Relaxed surfaces of IrRu2MgPt2O12 (Cmmm)

Miller indices refer to the conventional cell with roughly a = 6.4 Å, b = 6.4 Å, c = 9.4 Å. A slab's termination, or an adsorbate's site, needn't be the most stable one. Unless it was free, the lattice is the bulk crystal's, which may come from another functional.

A (010) slab (6 Ir, 6 Mg, 72 O, 12 Pt and 12 Ru atoms), relaxed in RPBE:
108
Lattice="6.4541 0 0 0 18.9964 0 0 0 23.4737" pbc="T T F"
O 0 4.749 7.103
O 0 14.247 7.103
O 0 1.564 7.253
O 0 7.934 7.253
O 0 11.062 7.253
O 0 17.433 7.253
O 1.967 3.166 8.185
O 4.487 3.166 8.185
O 1.967 6.332 8.185
O 4.487 6.332 8.185
O 1.967 12.664 8.185
O 4.487 12.664 8.185
O 1.967 15.831 8.185
O 4.487 15.831 8.185
Pt 3.227 1.625 8.321
Ru 0 3.187 8.256
Ru 0 6.311 8.256
Pt 3.227 7.873 8.321
Pt 3.227 11.123 8.321
Ru 0 12.685 8.256
Ru 0 15.809 8.256
Pt 3.227 17.371 8.321
Ir 0 0 8.446
O 1.964 0 8.355
O 4.49 0 8.355
Ir 0 9.498 8.446
O 1.964 9.498 8.355
O 4.49 9.498 8.355
Mg 3.227 4.749 8.496
Mg 3.227 14.247 8.496
O 0 4.749 9.516
O 0 14.247 9.516
O 0 1.628 9.671
O 0 7.871 9.671
O 0 11.126 9.671
O 0 17.369 9.671
O 3.227 4.749 10.515
O 3.227 14.247 10.515
O 3.227 1.594 10.557
O 3.227 7.905 10.557
O 3.227 11.092 10.557
O 3.227 17.403 10.557
O 1.26 0 11.737
Ir 3.227 0 11.737
O 5.194 0 11.737
Pt 0 1.629 11.737
O 1.297 3.181 11.737
Ru 3.227 3.17 11.737
O 5.157 3.181 11.737
Mg 0 4.749 11.737
O 1.297 6.317 11.737
Ru 3.227 6.329 11.737
O 5.157 6.317 11.737
Pt 0 7.869 11.737
O 1.26 9.498 11.737
Ir 3.227 9.498 11.737
O 5.194 9.498 11.737
Pt 0 11.127 11.737
O 1.297 12.679 11.737
Ru 3.227 12.668 11.737
O 5.157 12.679 11.737
Mg 0 14.247 11.737
O 1.297 15.816 11.737
Ru 3.227 15.827 11.737
O 5.157 15.816 11.737
Pt 0 17.367 11.737
O 3.227 1.594 12.916
O 3.227 7.905 12.916
O 3.227 11.092 12.916
O 3.227 17.403 12.916
O 3.227 4.749 12.959
O 3.227 14.247 12.959
O 0 1.628 13.803
O 0 7.871 13.803
O 0 11.126 13.803
O 0 17.369 13.803
O 0 4.749 13.958
O 0 14.247 13.958
Ir 0 0 15.028
Mg 3.227 4.749 14.978
Ir 0 9.498 15.028
Mg 3.227 14.247 14.978
O 1.964 0 15.119
O 4.49 0 15.119
O 1.964 9.498 15.119
O 4.49 9.498 15.119
Pt 3.227 1.625 15.153
Ru 0 3.187 15.218
Ru 0 6.311 15.218
Pt 3.227 7.873 15.153
Pt 3.227 11.123 15.153
Ru 0 12.685 15.218
Ru 0 15.809 15.218
Pt 3.227 17.371 15.153
O 1.967 3.166 15.289
O 4.487 3.166 15.289
O 1.967 6.332 15.289
O 4.487 6.332 15.289
O 1.967 12.664 15.289
O 4.487 12.664 15.289
O 1.967 15.831 15.289
O 4.487 15.831 15.289
O 0 1.564 16.22
O 0 7.934 16.22
O 0 11.062 16.22
O 0 17.433 16.22
O 0 4.749 16.371
O 0 14.247 16.371

A (010) slab with H2O added as an adsorbate (2 H, 6 Ir, 6 Mg, 73 O, 12 Pt and 12 Ru atoms, net moment 0.1 μB), relaxed in RPBE with the first 66 atoms held:
111
Lattice="6.4541 0 0 0 18.9964 0 0 0 23.4737" pbc="T T F"
O 0 4.749 5.853
O 0 14.247 5.853
O 0 1.564 6.003
O 0 7.934 6.003
O 0 11.062 6.003
O 0 17.433 6.003
O 1.967 3.166 6.935
O 4.487 3.166 6.935
O 1.967 6.332 6.935
O 4.487 6.332 6.935
O 1.967 12.664 6.935
O 4.487 12.664 6.935
O 1.967 15.831 6.935
O 4.487 15.831 6.935
Ru 0 3.187 7.006
Ru 0 6.311 7.006
Ru 0 12.685 7.006
Ru 0 15.809 7.006
O 1.964 0 7.105
O 4.49 0 7.105
Pt 3.227 1.625 7.071
Pt 3.227 7.873 7.071
O 1.964 9.498 7.105
O 4.49 9.498 7.105
Pt 3.227 11.123 7.071
Pt 3.227 17.371 7.071
Ir 0 0 7.196
Mg 3.227 4.749 7.246
Ir 0 9.498 7.196
Mg 3.227 14.247 7.246
O 0 4.749 8.266
O 0 14.247 8.266
O 0 1.628 8.421
O 0 7.871 8.421
O 0 11.126 8.421
O 0 17.369 8.421
O 3.227 1.594 9.307
O 3.227 4.749 9.265
O 3.227 7.905 9.307
O 3.227 11.092 9.307
O 3.227 14.247 9.265
O 3.227 17.403 9.307
O 1.26 0 10.487
Ir 3.227 0 10.487
O 5.194 0 10.487
Pt 0 1.629 10.487
O 1.297 3.181 10.487
Ru 3.227 3.17 10.487
O 5.157 3.181 10.487
Mg 0 4.749 10.487
O 1.297 6.317 10.487
Ru 3.227 6.329 10.487
O 5.157 6.317 10.487
Pt 0 7.869 10.487
O 1.26 9.498 10.487
Ir 3.227 9.498 10.487
O 5.194 9.498 10.487
Pt 0 11.127 10.487
O 1.297 12.679 10.487
Ru 3.227 12.668 10.487
O 5.157 12.679 10.487
Mg 0 14.247 10.487
O 1.297 15.816 10.487
Ru 3.227 15.827 10.487
O 5.157 15.816 10.487
Pt 0 17.367 10.487
O 3.228 1.593 11.665
O 3.228 4.75 11.711
O 3.228 7.897 11.658
O 3.244 11.089 11.747
O 3.232 14.261 11.699
O 3.227 17.403 11.666
O 6.429 7.836 12.536
O -0.001 17.373 12.545
O 0 1.621 12.554
O 6.43 11.105 12.554
O 6.449 4.722 12.699
O 6.434 14.289 12.662
Mg 3.23 4.726 13.73
Mg 3.232 14.243 13.7
O 1.947 9.437 13.767
Ir 6.448 9.445 13.754
O 4.49 9.453 13.833
Pt 3.207 11.069 13.827
Ru 6.448 12.697 13.822
Ir 0.001 18.987 13.777
Pt 3.227 1.611 13.907
Pt 3.226 7.835 13.886
O 1.931 12.646 13.85
Ru 0.002 15.825 13.945
Pt 3.228 17.364 13.898
O 1.963 18.988 13.868
O 4.492 18.988 13.869
O 1.966 3.149 14.038
O 4.49 3.148 14.039
Ru 0.001 3.168 13.963
Ru 0 6.283 13.958
O 1.967 6.301 14.033
O 4.499 12.634 13.969
O 1.972 15.825 14.026
O 4.484 15.828 14.031
O 4.486 6.304 14.06
O 0 1.552 14.973
O 0.008 7.908 14.961
O 0 14.253 15.023
O 0.001 17.427 14.991
O 0.003 4.734 15.116
O 0.026 11.003 15.118
H 0.86 10.977 15.641
O 2.994 10.942 15.808
H 3.67 11.522 16.203

A (010) slab with H2O added as an adsorbate (2 H, 6 Ir, 6 Mg, 73 O, 12 Pt and 12 Ru atoms, net moment 1.4 μB), relaxed in RPBE with the first 66 atoms held:
111
Lattice="6.4541 0 0 0 18.9964 0 0 0 23.4737" pbc="T T F"
O 0 4.749 5.853
O 0 14.247 5.853
O 0 1.564 6.003
O 0 7.934 6.003
O 0 11.062 6.003
O 0 17.433 6.003
O 1.967 3.166 6.935
O 4.487 3.166 6.935
O 1.967 6.332 6.935
O 4.487 6.332 6.935
O 1.967 12.664 6.935
O 4.487 12.664 6.935
O 1.967 15.831 6.935
O 4.487 15.831 6.935
Ru 0 3.187 7.006
Ru 0 6.311 7.006
Ru 0 12.685 7.006
Ru 0 15.809 7.006
O 1.964 0 7.105
O 4.49 0 7.105
Pt 3.227 1.625 7.071
Pt 3.227 7.873 7.071
O 1.964 9.498 7.105
O 4.49 9.498 7.105
Pt 3.227 11.123 7.071
Pt 3.227 17.371 7.071
Ir 0 0 7.196
Mg 3.227 4.749 7.246
Ir 0 9.498 7.196
Mg 3.227 14.247 7.246
O 0 4.749 8.266
O 0 14.247 8.266
O 0 1.628 8.421
O 0 7.871 8.421
O 0 11.126 8.421
O 0 17.369 8.421
O 3.227 1.594 9.307
O 3.227 4.749 9.265
O 3.227 7.905 9.307
O 3.227 11.092 9.307
O 3.227 14.247 9.265
O 3.227 17.403 9.307
O 1.26 0 10.487
Ir 3.227 0 10.487
O 5.194 0 10.487
Pt 0 1.629 10.487
O 1.297 3.181 10.487
Ru 3.227 3.17 10.487
O 5.157 3.181 10.487
Mg 0 4.749 10.487
O 1.297 6.317 10.487
Ru 3.227 6.329 10.487
O 5.157 6.317 10.487
Pt 0 7.869 10.487
O 1.26 9.498 10.487
Ir 3.227 9.498 10.487
O 5.194 9.498 10.487
Pt 0 11.127 10.487
O 1.297 12.679 10.487
Ru 3.227 12.668 10.487
O 5.157 12.679 10.487
Mg 0 14.247 10.487
O 1.297 15.816 10.487
Ru 3.227 15.827 10.487
O 5.157 15.816 10.487
Pt 0 17.367 10.487
O 3.227 1.593 11.657
O 3.223 4.743 11.727
O 3.225 7.904 11.657
O 3.227 11.091 11.665
O 3.226 14.247 11.71
O 3.227 17.403 11.665
O 0.013 1.616 12.543
O 0.006 7.901 12.553
O 0 11.141 12.56
O 0.001 17.368 12.552
O 0.006 4.699 12.689
O 6.453 14.253 12.707
Mg 3.223 14.251 13.726
Ir 6.45 0.002 13.775
Ir 6.452 9.501 13.803
Pt 3.223 1.61 13.894
Ru 6.453 3.195 13.947
Mg 3.23 4.762 13.877
Ru 0.003 6.375 13.867
O 1.928 6.371 13.923
O 4.525 6.378 13.891
Pt 3.226 7.903 13.87
O 1.96 9.512 13.902
O 4.489 9.513 13.892
Pt 3.224 11.137 13.923
Pt 3.223 17.369 13.909
O 1.96 18.994 13.882
O 4.487 18.992 13.866
O 1.958 3.149 14.028
O 4.496 3.137 13.963
O 1.962 12.67 14.046
O 4.486 12.671 14.041
Ru 6.451 12.682 13.964
O 1.963 15.832 14.044
O 4.485 15.832 14.036
Ru 6.451 15.81 13.968
O 6.438 1.564 14.975
O 6.442 7.954 15.016
O 6.449 11.071 14.989
O 6.448 17.435 14.972
O 6.413 4.738 15.086
O 6.448 14.253 15.118
O 3.536 4.894 16.119
H 4.503 4.841 16.245
H 3.162 4.188 16.671

A (010) slab with NH3 added as an adsorbate (3 H, 6 Ir, 6 Mg, 1 N, 72 O, 12 Pt and 12 Ru atoms, net moment 1.2 μB), relaxed in RPBE with the first 66 atoms held:
112
Lattice="6.4541 0 0 0 18.9964 0 0 0 23.4737" pbc="T T F"
O 0 4.749 5.853
O 0 14.247 5.853
O 0 1.564 6.003
O 0 7.934 6.003
O 0 11.062 6.003
O 0 17.433 6.003
O 1.967 3.166 6.935
O 4.487 3.166 6.935
O 1.967 6.332 6.935
O 4.487 6.332 6.935
O 1.967 12.664 6.935
O 4.487 12.664 6.935
O 1.967 15.831 6.935
O 4.487 15.831 6.935
Ru 0 3.187 7.006
Ru 0 6.311 7.006
Ru 0 12.685 7.006
Ru 0 15.809 7.006
O 1.964 0 7.105
O 4.49 0 7.105
Pt 3.227 1.625 7.071
Pt 3.227 7.873 7.071
O 1.964 9.498 7.105
O 4.49 9.498 7.105
Pt 3.227 11.123 7.071
Pt 3.227 17.371 7.071
Ir 0 0 7.196
Mg 3.227 4.749 7.246
Ir 0 9.498 7.196
Mg 3.227 14.247 7.246
O 0 4.749 8.266
O 0 14.247 8.266
O 0 1.628 8.421
O 0 7.871 8.421
O 0 11.126 8.421
O 0 17.369 8.421
O 3.227 1.594 9.307
O 3.227 4.749 9.265
O 3.227 7.905 9.307
O 3.227 11.092 9.307
O 3.227 14.247 9.265
O 3.227 17.403 9.307
O 1.26 0 10.487
Ir 3.227 0 10.487
O 5.194 0 10.487
Pt 0 1.629 10.487
O 1.297 3.181 10.487
Ru 3.227 3.17 10.487
O 5.157 3.181 10.487
Mg 0 4.749 10.487
O 1.297 6.317 10.487
Ru 3.227 6.329 10.487
O 5.157 6.317 10.487
Pt 0 7.869 10.487
O 1.26 9.498 10.487
Ir 3.227 9.498 10.487
O 5.194 9.498 10.487
Pt 0 11.127 10.487
O 1.297 12.679 10.487
Ru 3.227 12.668 10.487
O 5.157 12.679 10.487
Mg 0 14.247 10.487
O 1.297 15.816 10.487
Ru 3.227 15.827 10.487
O 5.157 15.816 10.487
Pt 0 17.367 10.487
O 3.225 17.395 11.65
O 3.224 4.768 11.685
O 3.227 7.903 11.667
O 3.227 11.09 11.665
O 3.227 14.25 11.712
O 3.218 1.594 11.757
O 0.015 1.607 12.534
O 0.011 17.332 12.545
O 0.004 7.857 12.553
O 0.003 11.111 12.557
O 0.009 4.77 12.681
O 0.005 14.223 12.711
Mg 3.23 4.744 13.673
Mg 3.23 14.213 13.727
Ir 0.007 18.964 13.749
Pt 3.24 1.573 13.785
Ir 0.004 9.477 13.782
O 1.966 18.933 13.797
O 4.503 18.927 13.76
Ru 0.008 3.151 13.899
O 4.488 3.162 13.896
Pt 3.232 7.852 13.909
O 1.967 9.477 13.875
O 4.495 9.477 13.874
Pt 3.231 11.097 13.91
Pt 3.233 17.312 13.893
O 1.988 3.156 13.956
Ru 0.005 6.29 13.951
O 1.972 6.313 14.05
O 4.491 6.312 14.046
O 1.969 12.636 14.041
O 4.491 12.636 14.04
Ru 0.004 12.657 13.967
Ru 0.005 15.782 13.97
O 1.974 15.792 14.076
O 4.49 15.79 14.065
O 6.431 1.532 14.987
O 0.002 7.91 14.975
O 0.003 11.038 14.98
O 0.002 17.42 14.976
O 0.003 4.693 15.078
O 0.003 14.221 15.121
N 3.325 1.525 15.872
H 4.312 1.614 16.143
H 2.941 0.647 16.235
H 2.78 2.307 16.245
